Relaxed crystal structures

VO(SeO3) (P21/c), relaxed in r2SCAN+U:
{"group": "P2_1/c", "cell": {"a": 3.958, "b": 9.815, "c": 8.063, "beta": 98.71}, "sites": [["V", "4e", 0.0284, 0.0039, 0.3051], ["Se", "4e", 0.1896, 0.7095, 0.5309], ["O", "4e", 0.0169, 0.1293, 0.5035], ["O", "4e", 0.1113, 0.1154, 0.8944], ["O", "4e", 0.1253, 0.6646, 0.3258], ["O", "4e", 0.4355, 0.5063, 0.805]]}

In3CrO6 (R-3), relaxed in r2SCAN+U:
{"group": "R-3", "cell": {"a": 8.954, "c": 10.574}, "sites": [["In", "18f", 0.0421, 0.2667, 0.2069], ["Cr", "3a", 0, 0, 0], ["Cr", "3b", 0, 0, 0.5], ["O", "18f", 0.0244, 0.2046, 0.4031], ["O", "18f", 0.0268, 0.185, 0.8823]]}
